Relaxed point defects in CaBi2O4 (C2/c)

Each is one defect in a periodic cell, named by the atoms that it adds and removes. Nearby atoms may have rearranged, and its site needn't be the most stable one. Unless it was free, the lattice is the bulk crystal's, which may come from another functional.

O in place of one Ca atom (Bi16Ca7O33, charge -2), loosely relaxed in r2SCAN:
56
Lattice="-8.4068 -5.8198 -0.0192 8.4068 -5.8198 0.0192 1.3007 -5.8198 10.1106" pbc="T T T"
Bi -1.541 -3.098 0.051
O -2.726 -8.53 0.408
Bi -1.485 -6.89 0.638
O -0.561 -1.368 0.752
Ca -1.341 -10.389 0.867
O 0.215 -4.412 0.957
O 2.414 -6.013 1.105
O 0.099 -8.315 1.431
O -6.137 -6.846 1.359
Ca -4.696 -8.86 1.561
O 2.862 -9.165 1.731
Bi -4.61 -5.449 2.223
Bi 4.221 -7.106 2.481
O 4.854 -4.914 2.462
O -0.127 -10.902 2.625
Bi 0.608 -12.769 2.716
Bi 1.175 -5.449 2.771
O -3.771 -7.392 3.116
O 2.222 -3.715 3.256
Ca 1.156 -9.202 3.418
O 2.599 -6.831 3.738
O 2.32 -11.417 3.788
O -3.213 -10.176 3.769
O 4.741 -10.323 4.09
Bi -1.859 -6.729 4.312
O 5.214 -7.412 4.409
O -0.407 -8.137 4.525
Bi -4.66 -8.85 4.81
Bi 6.405 -9.02 5.05
O 2.19 -9.075 5.628
Bi 3.383 -10.741 5.69
O -3.015 -7.501 5.918
Ca 3.439 -6.982 5.952
O -1.003 -5.683 6.214
O -4.611 -10.428 6.307
O -1.413 -10.506 6.607
O 5.086 -9.506 6.619
O -0.96 -13.755 6.69
Ca 0.157 -8.41 6.677
Bi 0.019 -11.983 7.254
O 1.54 -6.614 7.333
Bi 0.856 -4.665 7.478
Bi 6.092 -12.015 7.819
Bi -3.109 -10.512 7.872
O -3.847 -12.474 7.988
Ca 5.967 -8.379 8.475
O -1.306 -7.908 8.5
O 1.141 -9.308 8.625
O 7.543 -10.691 8.792
O -1.243 -11.803 8.962
O 1.15 -13.011 9.099
Ca 2.66 -7.036 9.337
Bi 2.779 -10.669 9.407
O 1.949 -16.203 9.455
O 4.036 -9.038 9.638
Bi 2.896 -14.349 10.093

O in place of one Ca atom (Bi16Ca7O33, charge -4), loosely relaxed in r2SCAN:
56
Lattice="-8.4068 -5.8198 -0.0192 8.4068 -5.8198 0.0192 1.3007 -5.8198 10.1106" pbc="T T T"
O 3.342 -9.528 0.545
O -2.78 -8.529 0.52
O -0.727 -1.23 0.57
Bi -1.484 -6.905 0.717
Ca -1.229 -10.534 0.923
O 0.054 -4.409 0.984
O 2.404 -5.818 1.141
O -6.624 -6.166 1.207
O 0.117 -8.401 1.345
Ca 3.833 -3.621 1.695
Bi -4.877 -5.224 2.004
O 5.203 -5.339 2.171
Bi 4.283 -7.184 2.586
Bi 0.563 -12.882 2.699
Bi 1.131 -5.477 2.809
O -0.473 -11.17 3.074
O 2.655 -9.664 3.307
O 2.069 -3.668 3.274
O -3.684 -8.554 3.625
O 2.791 -6.426 3.815
O 2.421 -12.439 3.885
O 5.139 -10.294 4.023
Ca -2.218 -10.481 4.317
Bi -2.191 -6.967 4.321
O 5.373 -7.27 4.511
O -1.008 -8.547 4.799
Bi -5.244 -8.477 5.033
Bi 6.49 -9.025 5.133
Bi 3.221 -10.415 5.244
O -4.248 -10.316 5.93
O 2.354 -8.705 6.03
O -3.578 -7.129 5.964
Ca 3.47 -6.772 5.973
O -1.106 -5.84 6.126
O -1.527 -10.761 6.496
Ca 0.255 -8.162 6.613
O 5.22 -9.551 6.715
O -0.895 -13.726 6.925
O 1.531 -6.365 7.246
Bi 0.056 -11.934 7.346
Bi 0.688 -4.485 7.405
Bi 5.941 -11.876 7.763
Bi -3.123 -10.397 7.829
O -3.909 -12.341 8.032
O -1.431 -7.88 8.322
O 1.068 -9.13 8.639
Ca 5.879 -8.273 8.575
O 7.479 -10.606 8.748
O 1.057 -12.954 9.107
O -1.231 -11.613 9.054
O 1.9 -16.039 9.219
Ca 2.537 -6.912 9.266
Bi 2.673 -10.489 9.449
O 3.941 -8.879 9.845
Bi 2.868 -14.267 9.949
Bi -0.432 -8.778 10.07

O in place of one Ca atom (Bi16Ca7O33, charge +1, atomic moments summing to 0.9 μB), loosely relaxed in r2SCAN:
56
Lattice="-8.4068 -5.8198 -0.0192 8.4068 -5.8198 0.0192 1.3007 -5.8198 10.1106" pbc="T T T"
Bi -1.555 -2.984 0.061
O -2.684 -8.624 0.461
Ca -1.194 -10.489 0.616
Bi -1.408 -7.002 0.645
O -0.569 -1.247 0.776
O 0.16 -4.388 1.082
O -6.28 -6.593 1.284
O 0.186 -8.612 1.383
O 2.664 -5.453 1.385
Ca -4.557 -9.147 1.653
O 3.027 -9.239 1.905
Bi -4.681 -5.433 2.31
Bi 4.069 -7.297 2.41
O 5.567 -5.083 2.459
Bi -7.679 -7.165 2.691
Bi 1.169 -5.207 2.895
O -0.672 -10.855 3.038
O 2.027 -3.271 3.306
O -3.878 -7.871 3.448
O -1.963 -10.75 3.47
Ca 1.149 -9.098 3.489
O 2.435 -6.911 3.646
O 2.131 -11.455 3.778
O 4.652 -10.531 4.239
O 5.1 -7.551 4.29
Bi -1.985 -6.852 4.357
O -0.54 -8.247 4.59
Bi 6.314 -9.081 5.088
Bi -5.026 -8.387 5.139
O 2.143 -9.022 5.608
O -4.425 -10.326 5.723
Ca 3.381 -6.978 5.822
Bi 3.293 -10.673 5.854
O -3.189 -7.457 6.061
O -1.163 -5.68 6.172
O -1.307 -10.553 6.546
O -1.009 -13.808 6.676
O 4.952 -9.44 6.681
Ca 0.167 -8.418 6.716
O 1.508 -6.569 7.181
Bi 0.717 -4.672 7.249
Bi 0.005 -12.067 7.25
Bi -3.158 -10.383 7.507
O -3.874 -12.319 7.785
Bi 6.031 -11.996 7.885
Ca -2.495 -14.042 8.488
O -1.324 -7.895 8.483
O 7.561 -10.681 8.699
O 1.234 -9.153 8.728
O -1.148 -11.942 9.022
O 1.301 -13.127 9.13
O 1.979 -16.189 9.191
Ca 2.656 -6.944 9.214
Bi 2.822 -10.494 9.556
O 4.045 -8.846 9.754
Bi 2.854 -14.426 9.931

O in place of one Ca atom (Bi16Ca7O33, charge -1, atomic moments summing to 0.8 μB), loosely relaxed in r2SCAN:
56
Lattice="-8.4068 -5.8198 -0.0192 8.4068 -5.8198 0.0192 1.3007 -5.8198 10.1106" pbc="T T T"
Bi -1.531 -3.078 0.039
O -2.721 -8.558 0.447
Bi -1.464 -6.914 0.631
O -0.558 -1.327 0.695
Ca -1.247 -10.403 0.773
O 0.249 -4.367 0.982
O 2.5 -5.877 1.164
O 0.147 -8.351 1.419
O -6.16 -6.812 1.351
Ca -4.751 -8.864 1.551
O 2.968 -9.131 1.832
Bi -4.621 -5.5 2.296
Bi 4.116 -7.287 2.406
O -0.166 -10.904 2.621
Bi 0.571 -12.775 2.681
O 4.925 -4.763 2.672
Bi 1.195 -5.394 2.811
O -3.85 -7.507 3.225
O 2.267 -3.675 3.326
Ca 1.123 -9.219 3.435
O 2.559 -6.869 3.708
O 2.293 -11.431 3.828
O -3.263 -10.209 3.92
O 4.752 -10.437 4.152
O 5.167 -7.527 4.333
Bi -1.876 -6.773 4.323
O -0.486 -8.234 4.542
Bi -4.831 -8.609 4.946
Bi 6.41 -9.054 5.041
O 2.196 -9.047 5.612
Bi 3.358 -10.723 5.752
O -3.08 -7.481 5.94
Ca 3.445 -6.975 5.896
O -4.566 -10.366 6.196
O -1.001 -5.749 6.199
O -1.376 -10.531 6.573
O 5.091 -9.518 6.631
O -0.951 -13.773 6.664
Ca 0.172 -8.404 6.677
Bi 0.031 -12.003 7.221
O 1.564 -6.604 7.298
Bi 0.833 -4.678 7.394
Bi 6.098 -12.005 7.835
Bi -3.101 -10.481 7.788
O -3.837 -12.435 7.917
Ca 5.976 -8.343 8.466
O -1.302 -7.912 8.488
O 1.137 -9.333 8.615
O 7.562 -10.668 8.746
O -1.199 -11.875 8.953
O 1.213 -13.066 9.108
Ca 2.69 -6.987 9.305
O 1.983 -16.174 9.374
Bi 2.793 -10.631 9.418
O 4.032 -8.983 9.609
Bi 2.87 -14.328 10.022

O in place of one Ca atom (Bi16Ca7O33, charge -3, atomic moments summing to 0.9 μB), loosely relaxed in r2SCAN:
56
Lattice="-8.4068 -5.8198 -0.0192 8.4068 -5.8198 0.0192 1.3007 -5.8198 10.1106" pbc="T T T"
Bi -1.654 -2.902 0.025
O -5.004 -3.97 0.153
O -2.859 -8.434 0.519
Bi -1.49 -6.887 0.676
O -0.666 -1.177 0.685
Ca -1.343 -10.469 0.909
O 0.072 -4.316 1.029
O 2.374 -5.742 1.221
O -6.312 -6.552 1.415
O -0.006 -8.401 1.455
Bi -4.639 -5.247 1.726
Ca 3.73 -3.425 1.707
O 5.114 -5.19 2.195
Bi 4.184 -7.034 2.488
Bi 0.541 -12.757 2.848
Bi 1.095 -5.373 2.885
O -0.472 -11.01 2.979
O 2.696 -9.756 2.971
O 2.048 -3.578 3.385
O -3.769 -8.366 3.633
O 2.726 -6.432 3.847
O 5.149 -10.368 3.888
Ca -2.249 -10.494 4.301
O 5.334 -7.279 4.39
Bi -2.154 -6.959 4.368
O 2.012 -12.254 4.51
Bi 3.191 -10.404 4.949
Bi 6.467 -9.003 5.051
O -1.187 -8.606 5.057
Bi -5.2 -8.529 5.17
O -4.193 -10.349 5.888
O 2.271 -8.796 5.869
O -3.624 -6.965 5.957
Ca 3.516 -6.816 5.981
O -1.065 -5.803 6.171
O -1.509 -11.113 6.347
O 5.142 -9.487 6.581
Ca 0.262 -8.126 6.687
O -0.804 -13.877 6.85
Bi 0.151 -12.067 7.239
O 1.605 -6.39 7.283
Bi 0.715 -4.505 7.454
Bi 5.948 -11.866 7.782
Bi -2.944 -10.484 7.807
O -3.859 -12.36 8.053
O -1.385 -7.814 8.379
Ca 5.912 -8.347 8.514
O 1.147 -9.024 8.69
O 7.451 -10.549 8.757
O -1.107 -11.614 8.963
O 1.058 -13.174 9.086
O 1.857 -16.104 9.358
Ca 2.606 -6.895 9.352
Bi 2.654 -10.487 9.473
O 3.982 -8.935 9.748
Bi 2.762 -14.321 10.082

O in place of one Bi atom (Bi15Ca8O33, charge +1), loosely relaxed in r2SCAN:
56
Lattice="-8.4068 -5.8198 -0.0192 8.4068 -5.8198 0.0192 1.3007 -5.8198 10.1106" pbc="T T T"
Bi -1.53 -3.051 0.107
O -2.795 -8.413 0.533
Bi -1.441 -6.895 0.69
O -0.629 -1.235 0.765
Ca -1.348 -10.45 0.856
O 0.311 -4.157 1.15
O -6.19 -6.829 1.326
O 2.533 -5.661 1.313
O 0.072 -8.39 1.385
O 2.588 -9.557 1.609
Ca -4.622 -9.202 1.589
Bi -4.665 -5.417 2.006
O 5.175 -5.123 2.227
Bi 4.242 -6.986 2.354
Bi 0.553 -12.869 2.634
O -0.214 -10.964 2.944
Bi 1.225 -5.294 2.951
Ca 1.049 -9.091 3.334
O 2.402 -3.603 3.514
O -3.331 -8.387 3.749
O 2.597 -6.88 3.73
O 2.656 -11.749 3.84
O 4.723 -9.966 3.751
O -2.116 -7.559 4.026
Ca -2.168 -10.602 4.274
O 5.462 -7.081 4.319
O -1.055 -8.435 4.417
Bi 6.459 -8.84 4.919
Bi -5 -8.531 5.202
Bi 3.571 -10.562 5.379
O 1.996 -9.275 5.55
O -4.096 -10.323 5.893
Ca 3.538 -6.921 5.907
O 4.943 -9.236 6.39
O -1.016 -5.957 6.419
O 4.048 -12.226 6.484
O -1.28 -10.552 6.472
O -0.95 -13.721 6.634
Ca 0.068 -8.253 6.686
O 1.629 -6.592 7.174
Bi 0.167 -12.042 7.263
Bi 0.668 -4.734 7.333
O -3.803 -12.396 7.919
Bi -2.908 -10.515 7.858
Bi 6.056 -11.955 8.021
Ca 6.013 -8.325 8.498
O -1.391 -7.967 8.532
O 1.19 -9.132 8.7
O 7.459 -10.516 8.816
O -1.164 -11.705 8.916
O 1.03 -13.222 9.059
Ca 2.666 -7.028 9.242
O 1.864 -16.28 9.319
Bi 2.75 -10.565 9.526
O 4.11 -9.031 9.598
Bi 2.763 -14.485 9.929

O in place of one Bi atom (Bi15Ca8O33, charge +3, atomic moments summing to 1.7 μB), loosely relaxed in r2SCAN:
56
Lattice="-8.4068 -5.8198 -0.0192 8.4068 -5.8198 0.0192 1.3007 -5.8198 10.1106" pbc="T T T"
Bi -1.661 -2.834 0.124
O -2.721 -8.502 0.491
Bi -1.422 -6.902 0.535
Ca -1.462 -10.583 0.744
O -0.542 -1.16 0.654
O 0.188 -8.698 0.9
O -6.132 -6.646 1.263
O -0.073 -4.173 1.336
O 2.257 -5.576 1.381
Ca -4.643 -9.141 1.669
O 3.101 -9.064 1.99
O 5.069 -5.207 2.113
Bi -4.616 -5.243 2.18
Bi 4.016 -7.039 2.432
Bi 0.667 -12.672 2.661
O -0.317 -10.838 2.789
Bi 1.039 -5.189 3.14
Ca 1.169 -9.139 3.413
O 2.217 -3.535 3.503
O -3.581 -8.454 3.649
O 2.348 -11.383 3.746
O 2.439 -6.755 3.775
O 4.805 -10.456 4.119
Ca -2.171 -10.492 4.198
O 5.271 -7.215 4.232
Bi -2.045 -6.961 4.311
O -0.709 -8.51 4.555
Bi 6.349 -8.949 4.911
Bi -4.986 -8.593 5.22
O 2.137 -9.023 5.549
Bi 3.385 -10.644 5.733
O -4.135 -10.431 5.853
Ca 3.465 -7.056 5.923
O -3.191 -7.378 6.064
O -1.08 -5.766 6.141
O -1.35 -10.72 6.442
O 4.961 -9.214 6.466
O -0.844 -13.895 6.626
Ca 0.227 -8.39 6.685
Bi 0.126 -12.099 7.098
Bi 0.581 -4.715 7.113
O 1.557 -6.545 7.288
Bi -3.045 -10.533 7.761
O -3.831 -12.437 7.935
Bi 5.993 -12.027 7.858
Ca 6.002 -8.401 8.426
O -1.289 -7.871 8.414
O 7.52 -10.584 8.641
O 1.143 -9.236 8.8
O -1.087 -12.052 8.865
O 1.641 -12.267 9.127
Ca 2.695 -7.045 9.261
O 2.008 -16.035 9.403
O 3.994 -9.181 9.585
Bi 2.485 -10.516 9.873
O 2.441 -14.938 10.07

O in place of one Bi atom (Bi15Ca8O33, charge -1), loosely relaxed in r2SCAN:
56
Lattice="-8.4068 -5.8198 -0.0192 8.4068 -5.8198 0.0192 1.3007 -5.8198 10.1106" pbc="T T T"
Bi -1.478 -3.027 0.104
O -2.773 -8.407 0.502
Bi -1.429 -6.879 0.681
Ca -1.324 -10.461 0.818
O -0.528 -1.249 0.758
O 0.3 -4.256 1.061
O 2.531 -5.738 1.219
O -6.127 -6.798 1.33
O 0.086 -8.389 1.368
O 2.649 -9.507 1.599
Ca -4.601 -9.169 1.596
Bi -4.665 -5.364 2.163
O 5.183 -5.119 2.179
Bi 4.281 -6.997 2.321
Bi 0.659 -12.829 2.703
O -0.246 -10.961 2.914
Bi 1.247 -5.319 2.9
Ca 1.07 -9.13 3.329
O 2.365 -3.639 3.412
O -3.348 -8.388 3.717
O 2.671 -6.833 3.687
O 2.433 -11.613 3.82
O 4.529 -9.94 3.954
O -2.12 -7.572 3.953
Ca -2.176 -10.616 4.235
O -1.05 -8.449 4.342
O 5.506 -7.086 4.265
Bi 6.337 -8.894 4.972
Bi -4.893 -8.554 5.338
O 1.93 -9.061 5.5
Bi 3.35 -10.548 5.637
O -4.132 -10.462 5.818
Ca 3.499 -6.986 5.904
O -1.065 -5.945 6.365
O -1.311 -10.518 6.452
O 4.887 -9.078 6.477
O -0.934 -13.714 6.637
Ca 0.043 -8.212 6.63
O -3.67 -7.794 6.869
O 1.596 -6.573 7.201
Bi 0.122 -12.007 7.263
Bi 0.61 -4.735 7.335
Bi -2.986 -10.405 7.791
O -3.835 -12.329 7.931
Bi 5.983 -12.074 7.95
Ca 5.975 -8.267 8.479
O -1.312 -7.916 8.58
O 1.189 -9.168 8.652
O 7.479 -10.567 8.812
O -1.163 -11.69 8.925
O 1.091 -13.134 9.061
O 1.912 -16.224 9.298
Ca 2.683 -6.948 9.26
Bi 2.797 -10.561 9.467
O 4.097 -8.983 9.629
Bi 2.814 -14.435 9.929

O in place of one Bi atom (Bi15Ca8O33, charge -3), loosely relaxed in r2SCAN:
56
Lattice="-8.4068 -5.8198 -0.0192 8.4068 -5.8198 0.0192 1.3007 -5.8198 10.1106" pbc="T T T"
Bi -1.524 -3.12 0.074
O -2.755 -8.463 0.375
Bi -1.486 -6.821 0.468
Ca -1.227 -10.431 0.713
O -0.599 -1.357 0.74
O 0.206 -4.347 1.061
O 0.019 -8.268 1.323
O -6.228 -6.684 1.298
O 2.561 -5.566 1.309
Ca -4.55 -9.226 1.586
O 2.965 -9.38 1.981
O 5.267 -5.163 2.082
Bi 4.227 -7.003 2.243
Bi -4.651 -5.407 2.223
O 0.038 -7.242 2.439
Bi 0.623 -12.824 2.686
O -0.217 -10.926 2.835
Bi 1.196 -5.283 2.956
Ca 1.112 -9.083 3.304
O 2.253 -3.433 3.324
O -3.543 -8.476 3.62
O 2.728 -6.678 3.698
O 2.494 -11.807 3.925
O 4.802 -10.412 4.139
Ca -2.193 -10.521 4.153
O 5.464 -7.218 4.199
Bi -1.974 -7.008 4.361
O -0.792 -8.661 4.695
Bi 6.407 -8.957 4.96
Bi -5.052 -8.573 5.101
O 2.138 -9.058 5.429
Bi 3.388 -10.672 5.717
O -4.274 -10.446 5.768
Ca 3.521 -7.049 5.832
O -3.332 -7.343 6.043
O -1.024 -6.003 6.208
O -1.549 -10.728 6.359
O 4.963 -9.186 6.475
O -0.918 -13.799 6.631
Ca 0.262 -8.351 6.679
O 1.635 -6.63 7.106
Bi 0.059 -12.014 7.154
Bi 0.891 -4.677 7.46
Bi -3.107 -10.507 7.747
O -3.901 -12.418 7.881
Bi 6.079 -12.083 7.863
Ca 5.94 -8.342 8.434
O -1.283 -7.977 8.464
O 7.456 -10.593 8.647
O 1.172 -9.309 8.651
O -1.335 -11.668 8.792
O 1.038 -12.93 8.88
O 1.818 -16.456 9.291
Ca 2.639 -6.993 9.256
Bi 2.805 -10.688 9.536
O 4.055 -9.033 9.617

O in place of one Bi atom (Bi15Ca8O33, charge -5), loosely relaxed in r2SCAN:
56
Lattice="-8.4068 -5.8198 -0.0192 8.4068 -5.8198 0.0192 1.3007 -5.8198 10.1106" pbc="T T T"
Bi -1.499 -3.265 0.056
O -2.814 -8.431 0.361
Ca -1.17 -10.539 0.626
Bi -1.229 -7.053 0.707
O -0.565 -1.451 0.683
O -0.091 -8.686 1.116
O 0.28 -4.343 1.061
O -6.251 -6.53 1.212
O 2.585 -5.616 1.317
Ca -4.484 -9.262 1.558
O 2.933 -9.339 1.942
O 5.291 -5.224 2.042
Bi 4.233 -7.051 2.222
Bi -4.644 -5.349 2.163
Bi 0.668 -12.845 2.623
O -0.184 -10.959 2.873
O -0.208 -6.709 2.908
Bi 1.275 -5.176 3.039
Ca 0.951 -8.85 3.095
O -6.088 -8.951 3.158
O -3.484 -8.572 3.647
O 2.728 -6.751 3.663
O 2.631 -11.856 3.897
Ca -2.156 -10.536 4.098
O 4.81 -10.23 4.076
O 5.5 -7.183 4.201
Bi -1.983 -7.001 4.354
O -0.823 -8.676 4.658
Bi 6.44 -8.892 5.002
Bi -5.053 -8.534 5.059
O 2.107 -9.061 5.341
Bi 3.395 -10.631 5.633
O -4.419 -10.479 5.738
Ca 3.533 -7.051 5.801
O -3.379 -7.413 6.174
O -0.997 -6.123 6.236
O -1.634 -10.696 6.313
O 4.977 -9.145 6.483
Ca 0.232 -8.41 6.622
O -0.895 -13.714 6.694
O 1.637 -6.73 7.037
Bi 0.036 -11.879 7.255
Bi 0.883 -4.772 7.341
Bi -3.15 -10.469 7.729
O -3.887 -12.414 7.863
Bi 6.07 -12.164 7.882
Ca 5.959 -8.298 8.463
O -1.282 -8.056 8.479
O 7.477 -10.622 8.583
O 1.177 -9.401 8.602
O -1.35 -11.435 8.824
O 1.156 -12.713 8.915
O -6.543 -10.731 9.108
Ca 2.651 -7.052 9.205
Bi 2.846 -10.74 9.534
O 4.059 -9.028 9.612

O in place of one Bi atom (Bi15Ca8O33, charge +2, atomic moments summing to 0.9 μB), loosely relaxed in r2SCAN:
56
Lattice="-8.4068 -5.8198 -0.0192 8.4068 -5.8198 0.0192 1.3007 -5.8198 10.1106" pbc="T T T"
Bi -1.52 -3.023 0.163
O -2.795 -8.398 0.538
Bi -1.428 -6.882 0.637
O -0.628 -1.2 0.797
Ca -1.356 -10.434 0.857
O 0.327 -4.153 1.166
O -6.186 -6.832 1.335
O 2.538 -5.655 1.306
O 0.098 -8.353 1.406
O 2.634 -9.556 1.574
Ca 3.753 -3.377 1.575
Bi -4.655 -5.429 1.998
O 5.163 -5.094 2.246
Bi 4.232 -6.967 2.32
Bi 0.56 -12.819 2.652
Bi 1.223 -5.3 2.938
O -0.225 -10.909 2.978
Ca 1.178 -9.12 3.303
O 2.405 -3.597 3.511
O 2.594 -6.903 3.707
O 2.632 -11.721 3.827
O 4.754 -10.029 3.762
O -3.381 -8.329 3.784
O -2.215 -7.561 4.082
Ca -2.205 -10.702 4.285
O 5.442 -7.117 4.307
O -1.193 -8.375 4.382
Bi 6.467 -8.859 4.897
Bi -5.157 -8.571 5.28
Bi 3.58 -10.594 5.388
O 2.029 -9.272 5.562
O -4.108 -10.286 5.868
Ca 3.536 -6.964 5.896
O 4.047 -12.286 6.415
O -1.262 -10.494 6.442
O 4.978 -9.292 6.391
O -0.994 -6.039 6.42
O -0.952 -13.704 6.606
Ca 0.155 -8.277 6.8
Bi 0.168 -12.038 7.232
O 1.661 -6.591 7.191
Bi 0.66 -4.762 7.347
O -3.783 -12.381 7.89
Bi -2.884 -10.502 7.856
Bi 6.061 -11.989 8.02
Ca 6.016 -8.332 8.475
O -1.378 -7.98 8.579
O 1.2 -9.103 8.747
O 7.444 -10.53 8.805
O -1.153 -11.681 8.886
O 1.023 -13.239 9.022
O 1.851 -16.263 9.32
Ca 2.69 -7.007 9.257
Bi 2.747 -10.549 9.523
O 4.112 -9.021 9.578
Bi 2.764 -14.473 9.919

O in place of one Bi atom (Bi15Ca8O33, charge +4, atomic moments summing to 0.9 μB), loosely relaxed in r2SCAN:
56
Lattice="-8.4068 -5.8198 -0.0192 8.4068 -5.8198 0.0192 1.3007 -5.8198 10.1106" pbc="T T T"
Bi -1.636 -2.804 0.125
O -2.711 -8.532 0.527
Bi -1.393 -6.947 0.53
Ca -1.457 -10.606 0.71
O -0.479 -1.151 0.656
O 0.205 -8.722 0.896
O -6.04 -6.651 1.264
O -0.036 -4.165 1.355
O 2.194 -5.651 1.499
Ca -4.641 -9.088 1.686
O 3.216 -8.749 1.935
O 5.01 -5.336 1.986
Bi -4.621 -5.078 2.092
Bi 0.709 -12.616 2.639
Bi 3.82 -6.867 2.571
O -0.348 -10.817 2.764
Bi 0.917 -5.077 3.208
Ca 1.117 -9.072 3.402
O 2.221 -3.519 3.513
O 2.321 -11.164 3.605
O -3.567 -8.532 3.682
O 2.28 -6.693 3.924
O 4.819 -10.487 4.027
Ca -2.138 -10.489 4.224
O 5.17 -7.195 4.194
Bi -2.057 -6.994 4.313
O -0.721 -8.533 4.595
Bi 6.321 -8.944 4.863
Bi -4.958 -8.646 5.271
O 2.136 -9.017 5.533
Bi 3.368 -10.65 5.649
O -4.096 -10.479 5.88
Ca 3.444 -7.078 5.994
O -3.198 -7.39 6.069
O -1.107 -5.731 6.109
O -1.304 -10.773 6.447
O 4.935 -9.235 6.405
O -0.872 -13.936 6.566
Ca 0.24 -8.43 6.709
Bi 0.153 -12.176 7.076
Bi 0.582 -4.738 7.099
O 1.544 -6.569 7.327
Bi 5.992 -12.03 7.85
Bi -2.996 -10.593 7.781
O -3.805 -12.487 7.958
Ca 6.025 -8.459 8.419
O -1.267 -7.856 8.423
O 7.517 -10.573 8.621
O -1.05 -12.154 8.843
O 1.172 -9.252 8.827
O 1.686 -12.29 9.133
Ca 2.726 -7.072 9.279
O 2.029 -16.052 9.398
O 4.029 -9.248 9.623
Bi 2.5 -10.553 9.888
O 2.463 -14.961 10.07

O in place of one Bi atom (Bi15Ca8O33, charge -2, atomic moments summing to 0.9 μB), loosely relaxed in r2SCAN:
56
Lattice="-8.4068 -5.8198 -0.0192 8.4068 -5.8198 0.0192 1.3007 -5.8198 10.1106" pbc="T T T"
Bi -1.507 -3.11 0.123
O -2.775 -8.445 0.481
Bi -1.406 -6.928 0.722
Ca -1.369 -10.446 0.809
O -0.563 -1.302 0.796
O 0.241 -4.368 1.03
O 2.508 -5.809 1.197
O 0.162 -8.429 1.378
O -6.165 -6.818 1.393
O 2.779 -9.578 1.499
Ca -4.673 -9.106 1.725
Bi -4.621 -5.455 2.198
O 5.147 -5.062 2.198
Bi 4.327 -6.966 2.338
Bi 0.575 -12.784 2.728
O -0.293 -10.895 2.883
Bi 1.156 -5.483 2.857
Ca 1.285 -9.231 3.313
O 2.098 -3.746 3.439
O -1.36 -7.579 3.57
O -3.765 -8.312 3.711
O 2.682 -6.905 3.671
O 2.382 -11.46 3.816
O 4.609 -9.948 3.949
Ca -2.239 -10.253 4.187
O 5.525 -7.013 4.277
O -0.594 -8.322 4.395
Bi 6.382 -8.804 4.991
Bi -5.069 -8.567 5.249
Bi 3.453 -10.564 5.637
O 2.034 -9.082 5.565
O -4.205 -10.463 5.757
Ca 3.504 -6.96 5.919
O -1.323 -10.415 6.427
O -1.099 -6.043 6.378
O 4.914 -9.041 6.48
O -0.98 -13.636 6.701
Ca 0.112 -8.243 6.68
O -3.637 -7.972 6.824
O 1.586 -6.575 7.227
Bi 0.083 -11.927 7.319
Bi 0.541 -4.768 7.346
Bi -3.075 -10.264 7.669
O -3.894 -12.271 7.95
Bi 5.92 -12.173 7.93
Ca -2.51 -13.988 8.493
O -1.358 -7.996 8.597
O 1.158 -9.21 8.667
O 7.44 -10.725 8.84
O -1.137 -11.64 9.003
O 1.13 -13.111 9.082
O 1.857 -16.231 9.303
Ca 2.669 -6.929 9.291
Bi 2.815 -10.579 9.475
O 4.049 -8.949 9.682
Bi 2.827 -14.463 9.908

O in place of one Bi atom (Bi15Ca8O33, charge -4, atomic moments summing to 0.9 μB), loosely relaxed in r2SCAN:
56
Lattice="-8.4068 -5.8198 -0.0192 8.4068 -5.8198 0.0192 1.3007 -5.8198 10.1106" pbc="T T T"
O -2.888 -8.316 0.331
Ca -1.149 -10.519 0.668
Bi -1.328 -6.978 0.738
O -0.558 -1.474 0.714
O 0.294 -4.492 0.903
O 2.697 -5.762 1.044
O -0.24 -8.595 1.32
O -6.224 -6.648 1.254
Ca -4.493 -9.229 1.524
O 2.883 -9.33 1.964
O 5.301 -5.192 2.004
Bi 4.39 -7.086 2.172
Bi -4.669 -5.336 2.152
Bi 0.632 -12.852 2.64
Bi 1.422 -5.288 2.732
O -0.194 -10.973 2.872
Ca 0.935 -8.907 3.168
O -0.054 -6.632 3.312
O 2.211 -3.362 3.254
O -3.601 -8.582 3.637
O 2.909 -6.637 3.591
O 2.611 -11.85 3.891
Ca -2.198 -10.551 4.107
O 4.836 -10.252 4.057
O 5.584 -7.194 4.153
Bi -2.048 -7.014 4.392
O -0.907 -8.707 4.69
Bi 6.468 -8.912 5.004
Bi -5.077 -8.559 5.124
O 2.115 -8.998 5.306
Bi 3.386 -10.591 5.594
O -4.404 -10.456 5.798
Ca 3.55 -7.012 5.801
O -3.426 -7.421 6.163
O -1.08 -6.081 6.218
O -1.664 -10.798 6.319
O 4.951 -9.101 6.443
Ca 0.259 -8.33 6.596
O -0.896 -13.723 6.716
O 1.647 -6.655 7.044
Bi 0.028 -11.888 7.265
Bi 0.908 -4.711 7.413
Bi -3.135 -10.457 7.765
O -3.869 -12.398 7.905
Bi 6.077 -12.142 7.907
Ca 5.93 -8.326 8.427
O -1.263 -8.038 8.448
O 1.213 -9.332 8.544
O 7.484 -10.63 8.625
O -1.278 -11.304 8.878
O 1.043 -12.78 8.988
O -6.528 -10.703 9.183
Ca 2.653 -7.054 9.224
Bi 2.858 -10.759 9.351
O 4.052 -9.065 9.58
Bi -0.195 -9.105 10.099
